Relaxed point defects in Cd7ZnTe8 (F-43m)

Each is one defect in a periodic cell, named by the atoms that it adds and removes. Nearby atoms may have rearranged, and its site needn't be the most stable one. Unless it was free, the lattice is the bulk crystal's, which may come from another functional.

Na in place of one Cd atom (Cd27NaTe32Zn4, charge +1), relaxed in r2SCAN+rVV10:
64
Lattice="0 12.9239 0 -12.9239 0 0 0 0 12.9239" pbc="T T T"
Cd -3.186 3.25 0.064
Cd -9.674 9.739 0.063
Cd -9.384 3.541 0.331
Cd -3.619 9.305 0.304
Na -1.396 11.528 1.202
Te -7.971 1.5 1.536
Te -1.511 1.594 1.53
Te -11.426 4.952 1.536
Te -1.432 8.094 1.531
Te -11.33 11.413 1.53
Te -4.831 11.492 1.531
Te -4.828 4.905 1.624
Te -8.02 8.095 1.622
Cd -0.012 3.197 3.219
Cd -6.469 3.268 3.209
Cd -9.657 6.454 3.208
Cd -3.18 6.563 3.21
Cd -6.363 9.744 3.209
Cd -9.726 12.913 3.218
Cd -3.194 0.288 3.31
Cd -12.634 9.73 3.31
Te -1.566 4.931 4.806
Te -7.994 11.358 4.806
Te -1.535 11.388 4.797
Te -11.328 1.596 4.888
Te -4.963 1.652 4.929
Te -7.999 4.925 4.921
Te -11.271 7.961 4.929
Te -4.883 8.042 4.915
Zn -12.912 0.012 6.33
Cd -3.266 3.362 6.358
Zn -6.44 6.485 6.445
Cd -9.562 9.659 6.359
Cd -3.182 9.743 6.398
Cd -9.668 3.258 6.469
Cd -0.011 6.422 6.603
Cd -6.503 12.914 6.604
Te -1.546 1.635 7.781
Te -11.289 11.377 7.782
Te -4.91 4.947 8.007
Te -7.977 8.014 8.008
Te -1.597 8.17 8.126
Te -4.754 11.327 8.127
Te -8.172 1.601 8.191
Te -11.325 4.754 8.191
Cd -3.135 0.188 9.571
Cd -12.736 9.788 9.572
Cd -0.019 3.012 9.718
Cd -6.389 3.197 9.658
Cd -3.132 6.399 9.663
Cd -9.728 6.535 9.659
Cd -6.525 9.792 9.664
Cd -9.913 12.905 9.718
Te -1.04 11.885 11.112
Te -8.075 4.849 11.222
Te -4.878 8.045 11.183
Te -11.99 0.935 11.44
Te -4.836 1.58 11.363
Te -1.503 4.858 11.353
Te -11.344 8.088 11.363
Te -8.066 11.422 11.352
Zn -6.432 0.016 12.791
Zn -12.909 6.492 12.791
Cd -6.468 6.455 12.885

Na in place of one Cd atom (Cd55NaTe64Zn8, charge -1), relaxed in r2SCAN+rVV10:
128
Lattice="-12.9239 0 12.9239 0 12.9239 12.9239 -12.9239 12.9239 0" pbc="T T T"
Cd -6.452 6.456 0.006
Te -1.643 1.599 1.59
Te -4.834 4.854 1.611
Te -8.079 8.08 1.611
Te -11.311 11.319 1.607
Cd -6.451 3.23 3.23
Cd -12.943 9.718 3.236
Cd -3.221 6.472 3.267
Cd -9.703 12.936 3.268
Te -4.83 1.614 4.85
Te -11.309 8.084 4.842
Te -8.059 11.287 4.84
Te -8 4.914 4.915
Te -1.641 4.868 4.87
Te -4.934 8.022 4.913
Te -14.472 11.394 4.928
Te -11.34 14.386 4.995
Cd -9.707 16.12 6.44
Cd -6.45 0.007 6.453
Cd -3.222 3.268 6.473
Cd -12.924 6.468 6.467
Zn -6.458 6.466 6.466
Cd -0.043 6.46 6.458
Cd -9.689 9.694 6.482
Zn -12.885 12.901 6.496
Cd -6.471 12.924 6.462
Te -4.934 4.912 8.023
Te -8.011 8.008 8.011
Te -11.375 11.342 8.046
Te -14.48 14.465 8.002
Te -8.077 1.613 8.077
Te -11.309 4.845 8.081
Te -14.55 8.082 8.078
Te -1.617 8.099 8.097
Te -17.773 11.308 8.078
Te -4.845 11.313 8.073
Te -8.065 14.548 8.095
Te -11.311 17.779 8.068
Cd -12.943 3.234 9.715
Cd -9.691 6.48 9.697
Cd -12.917 9.69 9.695
Cd -6.477 9.693 9.693
Cd -16.15 12.946 9.684
Cd -9.687 12.902 9.691
Cd -19.362 16.144 9.692
Cd -12.943 16.151 9.669
Cd -16.156 19.364 9.687
Te -11.305 1.61 11.311
Te -8.058 4.841 11.287
Te -11.378 8.041 11.344
Te -17.771 8.082 11.304
Te -4.843 8.078 11.309
Te -14.549 11.308 11.306
Te -1.615 11.291 11.289
Te -11.309 14.543 11.302
Te -8.077 17.777 11.308
Te -14.476 4.926 11.384
Te -20.937 11.376 11.375
Te -8.008 11.377 11.382
Te -17.847 14.455 11.377
Te -4.937 14.473 11.362
Te -14.469 17.836 11.375
Te -11.369 20.934 11.377
Cd -9.705 3.268 12.938
Zn -12.885 6.482 12.899
Cd -6.469 6.462 12.923
Cd -16.148 9.682 12.947
Cd -9.691 9.686 12.903
Zn -19.402 12.924 12.932
Cd -12.923 12.917 12.917
Zn -6.458 12.921 12.925
Cd -0.042 12.931 12.927
Cd -16.164 16.15 12.896
Cd -3.229 16.121 12.904
Cd -9.687 16.152 12.937
Zn -12.926 19.392 12.92
Cd -16.155 22.623 12.944
Te -11.347 4.983 14.394
Te -14.476 7.999 14.459
Te -8.061 8.099 14.547
Te -11.309 11.304 14.54
Te -17.842 11.374 14.463
Te -4.93 11.365 14.477
Te -20.96 14.468 14.466
Te -14.542 14.539 14.537
Te -8.003 14.475 14.474
Te -17.776 17.767 14.542
Te -11.377 17.842 14.468
Te -14.47 20.94 14.478
Cd -9.706 6.436 16.112
Cd -19.363 9.687 16.147
Cd -12.942 9.665 16.149
Cd -3.214 12.914 16.119
Cd -16.16 12.897 16.153
Cd -9.687 12.936 16.152
Na -25.753 16.145 16.163
Cd -19.433 16.152 16.152
Cd -12.904 16.154 16.154
Cd -16.163 19.41 16.156
Cd -9.687 19.368 16.156
Cd -19.362 22.617 16.162
Te -11.306 8.068 17.774
Te -8.076 11.31 17.774
Te -14.467 11.372 17.834
Te -17.776 14.543 17.764
Te -11.374 14.471 17.836
Te -20.954 17.845 17.841
Te -14.541 17.774 17.771
Te -17.842 20.936 17.852
Cd -16.157 9.686 19.363
Zn -12.927 12.924 19.387
Cd -16.161 16.154 19.406
Cd -9.688 16.155 19.369
Zn -19.399 19.383 19.384
Cd -22.624 22.608 19.392
Cd -16.147 22.628 19.358
Te -11.374 11.379 20.928
Te -14.472 14.477 20.938
Te -17.842 17.846 20.933
Te -20.94 20.937 20.935
Cd -16.157 12.943 22.623
Cd -19.367 16.16 22.617
Cd -22.624 19.395 22.608
Cd -16.15 19.36 22.623
Cd -25.819 22.616 22.617
Cd -19.405 22.617 22.615
Cd -22.623 25.834 22.62
Cd -22.624 22.625 25.837

One Zn vacancy (Cd28Te32Zn3), relaxed in r2SCAN+rVV10:
63
Lattice="0 12.9239 0 -12.9239 0 0 -12.9239 12.9239 12.9239" pbc="T T T"
Zn -6.462 0 0
Cd 0 0 0
Cd -9.678 3.246 0.011
Cd -6.462 6.462 0
Zn 0 6.462 0
Cd -3.246 9.678 0.011
Te -8.009 1.546 1.546
Te -11.378 4.915 1.546
Te -1.546 8.009 1.546
Te -4.915 11.378 1.546
Te -1.619 1.619 1.619
Te -4.849 4.849 1.642
Te -8.075 8.075 1.642
Te -11.305 11.305 1.619
Cd -12.912 3.246 3.246
Cd -12.935 9.678 3.246
Cd -9.678 12.935 3.246
Cd -3.246 12.912 3.246
Cd -6.558 3.28 3.28
Cd -9.644 6.366 3.28
Cd -3.28 6.558 3.28
Cd -6.366 9.644 3.28
Te -14.566 4.849 4.849
Te -11.281 8.075 4.849
Te -8.075 11.281 4.849
Te -4.849 14.566 4.849
Te -14.47 11.378 4.915
Te -11.378 14.47 4.915
Te -7.937 4.987 4.987
Te -4.987 7.937 4.987
Cd -16.204 9.644 6.366
Cd -9.644 16.204 6.366
Cd -12.924 6.462 6.462
Zn -12.924 12.924 6.462
Cd -6.462 12.924 6.462
Cd -9.644 9.644 6.558
Cd -16.204 16.204 6.558
Te -7.937 7.937 7.937
Te -17.911 17.911 7.937
Te -11.378 11.378 8.009
Te -14.47 14.47 8.009
Te -14.566 8.075 8.075
Te -17.773 11.281 8.075
Te -8.075 14.566 8.075
Te -11.281 17.773 8.075
Cd -19.482 9.644 9.644
Cd -19.29 16.204 9.644
Cd -16.204 19.29 9.644
Cd -9.644 19.482 9.644
Cd -12.912 9.678 9.678
Cd -16.17 12.935 9.678
Cd -9.678 12.912 9.678
Cd -12.935 16.17 9.678
Te -14.543 11.305 11.305
Te -11.305 14.543 11.305
Te -20.999 17.773 11.281
Te -17.773 20.999 11.281
Te -20.933 11.378 11.378
Te -17.839 14.47 11.378
Te -14.47 17.839 11.378
Te -11.378 20.933 11.378
Cd -16.17 16.17 12.912
Cd -22.602 22.602 12.912

One interstitial Cu atom (Cd21CuTe24Zn3), relaxed in r2SCAN+rVV10 with the lattice free:
49
Lattice="-6.4778 -0.0058 6.4778 6.4918 0 6.4918 -19.4456 19.4092 -0.0296" pbc="T T T"
Te -1.602 1.64 1.598
Te -4.84 4.868 1.601
Te -8.089 8.093 1.593
Te -11.329 11.325 1.597
Te -14.574 14.56 1.587
Te -17.785 17.821 1.565
Cd -3.217 0.013 3.213
Cd -6.477 3.26 3.225
Cd -9.733 12.952 3.237
Cd -19.364 16.174 3.181
Te -4.837 1.617 4.833
Te -1.605 4.868 4.836
Te -11.326 8.09 4.83
Te -8.093 11.325 4.833
Te -17.812 14.531 4.825
Te -14.553 17.821 4.798
Te 1.587 1.595 4.901
Te -8.006 4.946 4.908
Te -4.912 8.033 4.908
Te -14.51 11.384 4.898
Te -11.407 14.498 4.912
Te -20.964 17.834 4.883
Cd -9.695 3.263 6.433
Cd -12.945 6.467 6.45
Zn -12.917 12.891 6.422
Cd -16.168 16.174 6.377
Cd -6.466 0.011 6.463
Zn 0.028 0.074 6.46
Cd -3.229 3.26 6.473
Zn -6.464 6.491 6.46
Cd -9.708 9.699 6.473
Cd -6.474 12.92 6.471
Te -1.532 1.6 8.02
Te -4.912 4.946 8.002
Te -8.013 8.032 8.009
Te -11.393 11.384 8.015
Te -14.516 14.495 8.021
Te -17.87 17.834 7.977
Cu -15.632 16.75 9.136
Cd -3.209 0.06 9.697
Cd -6.437 3.263 9.691
Cd -9.699 6.501 9.696
Cd -3.214 6.453 9.702
Cd -12.932 9.693 9.696
Cd -6.477 9.699 9.705
Cd -9.69 12.906 9.687
Cd -19.409 16.158 9.685
Cd -9.7 9.693 12.928
Cd -16.181 16.158 12.913

One interstitial H atom (Cd28HTe32Zn4, net moment 1 μB), relaxed in r2SCAN+rVV10 with the lattice free:
65
Lattice="-0.0321 0.0321 -12.9592 12.9592 -0.0321 0.0321 12.9593 -12.9592 -12.895" pbc="T T T"
Zn 19.456 -12.932 -25.817
Cd 16.163 -12.903 -22.639
Cd 22.631 -12.942 -22.641
Te 14.481 -11.313 -21.011
Te 21.02 -11.31 -21.014
Zn 12.795 -12.773 -19.55
Cd 19.423 -12.942 -19.382
Cd 9.672 -9.65 -19.414
Cd 16.163 -9.685 -19.42
Zn 6.497 -6.475 -19.424
Te 11.334 -11.313 -17.864
Te 8.019 -7.997 -17.851
Te 4.978 -4.957 -17.86
Te 17.792 -11.31 -17.781
Te 14.555 -8.056 -17.79
Cd 22.666 -12.935 -16.15
Cd 12.925 -9.685 -16.182
Cd 9.718 -6.469 -16.178
Cd 19.45 -9.729 -16.145
Cd 16.197 -6.467 -16.148
Cd 16.336 -12.918 -16.009
Cd 12.907 -3.355 -16.041
Te 14.564 -11.31 -14.553
Te 8.097 -4.835 -14.562
Te 20.985 -11.412 -14.451
Te 17.816 -8.107 -14.53
Te 11.402 -8.004 -14.483
Te 14.517 -4.989 -14.408
Te 4.978 -1.536 -14.44
Cd 9.713 -9.691 -12.964
Cd 3.238 -3.216 -12.962
Cd 12.963 -12.942 -12.922
Cd 16.2 -9.729 -12.895
Cd 6.478 -6.456 -12.941
Zn 12.953 -6.507 -12.889
Cd 9.718 -3.219 -12.927
Te 17.894 -11.412 -11.36
Te 14.527 -8.029 -11.367
Te 11.402 -4.913 -11.393
Te 1.596 -1.575 -11.373
Te 8.019 -1.546 -11.399
Te 11.332 -11.31 -11.325
Te 8.098 -8.076 -11.321
Te 4.856 -4.835 -11.321
Cd 12.963 -9.682 -9.714
Cd 19.414 -9.723 -9.673
Cd 16.2 -6.501 -9.668
Cd 9.713 -6.433 -9.705
Cd 6.491 -3.219 -9.7
Cd 12.925 -3.214 -9.712
Te 11.332 -8.072 -8.087
Te 14.564 -4.843 -8.086
Te 4.833 -1.583 -8.118
Te 11.334 -1.533 -8.084
Te 17.894 -8.036 -7.984
Te 8.026 -4.913 -8.017
Cd 12.963 -6.475 -6.455
Cd 3.377 -3.355 -6.511
Cd 9.707 -3.214 -6.493
H 0.791 -0.77 -5.7
Te 11.332 -4.843 -4.854
Te 8.077 -1.607 -4.863
Te 1.966 -1.945 -4.525
Cd 6.488 -3.248 -3.221
Te 11.332 -1.616 -1.626

One interstitial N atom (Cd28NTe32Zn4, net moment 1 μB), relaxed in r2SCAN+rVV10 with the lattice free:
65
Lattice="-0.033 -0.0361 12.872 0.033 -12.872 0.0361 13.1516 -12.8691 -12.8691" pbc="T T T"
Te 11.501 -11.277 -11.237
Cd 9.924 -19.265 -9.595
Cd 13.086 -16.095 -9.632
Cd 9.968 -12.907 -9.501
Te 11.528 -20.939 -7.979
Te 8.247 -17.71 -7.919
Te 11.774 -14.331 -7.867
Cd 9.59 -9.401 -6.475
Cd 9.968 -15.964 -6.443
Cd 6.599 -12.865 -6.401
Te 10.679 -11.756 -5.293
N 12.678 -24.327 -4.956
Te 8.066 -20.718 -4.767
Te 11.501 -17.7 -4.814
Te 8.163 -14.551 -4.781
Te 4.947 -11.264 -4.8
Cd 6.563 -16.193 -3.164
Cd 6.554 -9.647 -3.184
Cd 9.963 -19.359 -3.137
Cd 3.43 -12.938 -3.105
Cd 9.59 -12.938 -2.937
Te 11.693 -21.062 -1.691
Te 8.287 -17.732 -1.561
Te 11.495 -14.479 -1.603
Te 1.708 -11.323 -1.582
Te 4.911 -8.032 -1.568
Te 5.094 -14.483 -1.446
Te 8.033 -11.267 -1.383
Zn 13.122 -19.433 -0.062
Cd 9.963 -22.508 0.013
Cd 3.268 -9.648 0.035
Cd 3.283 -3.258 -0.009
Cd 6.635 -19.32 0.052
Cd 9.891 -16.095 0.07
Cd 0.055 -12.863 0.075
Zn 6.581 -12.912 0.13
Te 11.581 -17.855 1.517
Te 4.954 -11.357 1.548
Te 8.287 -20.933 1.639
Te 4.971 -17.724 1.648
Te 8.214 -14.419 1.626
Te 1.554 -7.999 1.56
Te 1.63 -1.664 1.604
Cd 6.53 -9.663 3.142
Cd 6.647 -16.129 3.243
Cd 3.327 -12.933 3.224
Cd 3.283 -6.473 3.206
Cd 0.034 -9.684 3.268
Te 4.966 -14.531 4.84
Te 8.13 -11.281 4.784
Te 1.63 -4.86 4.8
Te 1.731 -11.293 4.864
Te 5.061 -7.946 4.852
Cd 3.397 -9.605 6.397
Cd 3.294 -3.276 6.403
Zn 6.581 -19.242 6.459
Cd 0.022 -6.425 6.473
Zn 0.434 -12.684 6.688
Te 1.675 -8.082 8.012
Te 4.921 -4.952 7.978
Te 1.731 -14.508 8.079
Cd 0.125 -9.958 9.413
Cd 3.235 -6.464 9.687
Cd 0.001 -3.232 9.651
Te 1.521 -4.94 11.337

One interstitial Mg atom (Cd28MgTe32Zn4), relaxed in r2SCAN+rVV10 with the lattice free:
65
Lattice="-0.0123 0 12.9658 0 -12.9537 0 12.978 -12.9537 -12.978" pbc="T T T"
Cd 12.968 -16.233 -9.74
Te 11.354 -21.1 -8.121
Te 11.405 -14.551 -8.07
Zn 12.884 -12.895 -6.591
Cd 9.735 -16.233 -6.507
Cd 9.737 -9.764 -6.481
Te 11.363 -17.854 -4.875
Te 8.101 -14.621 -4.869
Te 11.407 -11.418 -4.934
Te 8.072 -8.099 -4.941
Cd 9.73 -19.484 -3.256
Cd 6.45 -16.247 -3.263
Cd 9.73 -12.979 -3.256
Cd 6.487 -9.738 -3.249
Te 4.827 -8.092 -1.669
Te 11.388 -21.053 -1.571
Te 8.096 -17.854 -1.636
Te 11.358 -14.621 -1.643
Te 8.052 -11.418 -1.578
Te 5.044 -14.44 -1.453
Cd 9.725 -16.233 -0.005
Cd 12.961 -12.989 -0.011
Cd 9.722 -9.764 -0.031
Cd 3.248 -9.738 -0.01
Cd 6.484 -6.538 -0.013
Cd 3.233 -3.294 -0.047
Zn 12.862 -19.572 0.089
Zn 6.575 -12.895 0.079
Te 11.385 -17.915 1.566
Te 8.055 -14.551 1.558
Te 4.918 -11.418 1.556
Te 11.34 -11.377 1.61
Te 1.556 -8.099 1.575
Te 8.106 -8.146 1.609
Te 4.86 -4.9 1.599
Te 1.628 -1.667 1.604
Cd 9.724 -19.46 3.227
Cd 6.492 -16.233 3.228
Cd 3.241 -12.979 3.233
Cd 9.724 -13.017 3.227
Cd 0.016 -9.764 3.241
Cd 6.466 -9.764 3.225
Cd 3.241 -6.53 3.233
Te 8.107 -11.377 4.844
Te 8.062 -17.915 4.888
Te 4.854 -14.621 4.862
Te 1.563 -11.418 4.911
Te 4.926 -8.099 4.891
Te 1.621 -4.9 4.867
Zn 6.586 -6.618 6.365
Cd 6.486 -12.989 6.465
Cd 3.234 -9.738 6.476
Cd -0.002 -6.538 6.479
Cd 3.248 -3.294 6.513
Te 5.047 -5.11 7.904
Te 1.438 -1.486 7.919
Te 4.854 -11.383 8.096
Te 1.654 -8.092 8.135
Cd 3.235 -13.019 9.716
Cd -0.005 -9.738 9.715
Mg 3.235 -6.427 9.716
Cd 0.031 -3.294 9.73
Cd 3.235 -3.284 9.716
Te 1.615 -11.383 11.336
Te 1.422 -5.11 11.528

One interstitial C atom (CCd28Te32Zn4), relaxed in r2SCAN+rVV10 with the lattice free:
65
Lattice="0.0494 0.0077 -12.8127 12.8127 0.0077 -0.0494 12.8545 -13.1623 -12.8544" pbc="T T T"
Te 24.084 -11.54 -24.043
Cd 16.104 -13.129 -22.493
Cd 19.324 -9.898 -22.497
Te 20.937 -11.531 -20.86
Te 14.513 -11.369 -20.902
Cd 9.486 -9.611 -19.291
Zn 19.208 -6.533 -19.252
Cd 19.299 -13.127 -19.237
Zn 12.819 -12.282 -19.208
Cd 16.14 -9.757 -19.246
Cd 12.823 -6.551 -19.212
Te 17.604 -11.548 -17.66
Te 20.628 -8.121 -17.667
Te 11.192 -11.039 -17.582
Te 14.51 -8.14 -17.636
Te 11.188 -4.99 -17.577
Cd 16.168 -6.521 -16.071
Cd 9.599 -6.667 -15.988
Cd 19.325 -10.049 -15.944
Cd 12.902 -9.611 -15.875
Cd 12.85 -3.484 -15.85
Te 20.961 -11.838 -14.587
Te 14.422 -11.539 -14.514
Te 17.692 -8.264 -14.483
Te 8.023 -4.92 -14.412
Te 14.475 -5.093 -14.297
Te 11.229 -8.129 -14.204
Cd 22.318 -10.049 -12.951
Cd 25.612 -13.127 -12.925
Zn 19.32 -13.045 -12.946
Cd 16.058 -9.906 -12.9
Cd 19.235 -6.579 -12.861
Cd 3.268 -3.224 -12.853
Cd 9.588 -3.193 -12.861
Zn 12.814 -6.541 -12.785
Te 17.726 -11.584 -11.352
Te 14.394 -8.166 -11.383
Te 20.857 -8.264 -11.318
Te 11.294 -4.895 -11.33
Te 4.841 -4.898 -11.23
Te 1.625 -1.61 -11.223
Te 8.034 -1.488 -11.232
Cd 12.807 -9.765 -9.716
Cd 16.109 -6.659 -9.735
Cd 9.632 -6.528 -9.745
Cd 12.956 -3.339 -9.663
Cd 6.463 -3.224 -9.657
Cd 9.819 -0.082 -9.438
Te 11.197 -8.148 -8.086
Te 7.858 -5.101 -8.051
Te 14.467 -5.074 -8.093
Te 17.757 -8.166 -8.019
Te 4.834 -1.61 -8.015
Te 11.4 -1.887 -7.731
Cd 16.037 -3.339 -6.582
Cd 9.411 -3.491 -6.426
C 12.295 -0.962 -5.921
Te 14.105 -1.887 -5.026
Te 4.892 -4.902 -4.871
Te 8.079 -1.621 -4.825
Cd 10.692 -0.662 -4.318
Cd 2.999 -0.09 -3.395
Cd 6.423 -3.201 -3.165
Te 11.199 -1.621 -1.705
Te 4.794 -1.496 -1.611

One interstitial Fe atom (Cd28FeTe32Zn4, net moment 2.5 μB), relaxed in r2SCAN+rVV10 with the lattice free:
65
Lattice="-0.0148 -0.0197 -12.9411 12.9104 -0.0162 0.0148 12.9118 -12.9646 -12.9461" pbc="T T T"
Te 24.086 -11.29 -24.147
Cd 16.186 -12.919 -22.686
Te 14.493 -11.398 -21.005
Te 20.936 -11.364 -20.975
Te 17.827 -8.096 -20.916
Zn 12.972 -12.952 -19.444
Cd 16.17 -9.798 -19.36
Cd 9.688 -9.723 -19.408
Cd 19.289 -12.933 -19.314
Te 11.427 -11.383 -17.91
Te 20.867 -8.11 -17.852
Te 11.165 -4.988 -17.867
Te 14.562 -8.072 -17.809
Te 17.551 -11.526 -17.632
Cd 22.663 -12.909 -16.204
Cd 19.293 -9.837 -16.227
Cd 12.948 -9.712 -16.2
Cd 16.176 -6.43 -16.194
Cd 9.605 -6.592 -16.129
Te 14.63 -11.351 -14.643
Te 17.788 -8.085 -14.595
Te 8.096 -4.816 -14.566
Te 20.956 -11.4 -14.528
Te 11.418 -8.027 -14.503
Te 14.475 -4.86 -14.529
Zn 19.4 -12.947 -12.997
Cd 9.681 -9.674 -13.004
Cd 16.18 -9.704 -12.963
Cd 6.497 -6.475 -12.978
Zn 12.943 -6.447 -12.963
Cd 12.872 -12.647 -12.863
Cd 3.465 -3.296 -12.898
Cd 9.754 -3.227 -12.937
Te 17.874 -11.383 -11.438
Te 14.483 -8.023 -11.433
Te 11.403 -4.921 -11.404
Te 1.646 -1.574 -11.41
Te 8.021 -1.559 -11.439
Te 8.089 -8.08 -11.332
Te 17.809 -4.965 -11.228
Cd 12.972 -9.676 -9.711
Cd 19.369 -9.723 -9.703
Cd 9.705 -6.445 -9.721
Cd 6.519 -3.222 -9.717
Cd 12.934 -3.22 -9.749
Cd 16.116 -6.576 -9.633
Cd 9.606 -0.08 -9.627
Te 11.313 -8.085 -8.107
Te 14.549 -4.824 -8.096
Te 4.883 -1.593 -8.122
Te 8.014 -4.931 -8.038
Te 11.414 -1.557 -8.031
Zn 6.478 -6.479 -6.477
Cd 12.946 -6.478 -6.507
Cd 3.273 -3.199 -6.475
Cd 9.675 -3.21 -6.54
Te 4.965 -4.881 -4.951
Te 8.122 -1.586 -4.861
Te 1.647 -1.469 -4.931
Cd 12.858 -3.313 -3.536
Cd 6.464 -3.183 -3.249
Fe 3.161 -0.115 -3.144
Cd 14.515 -1.63 -1.654
Te 11.419 -1.581 -1.637
Te 4.91 -1.46 -1.628
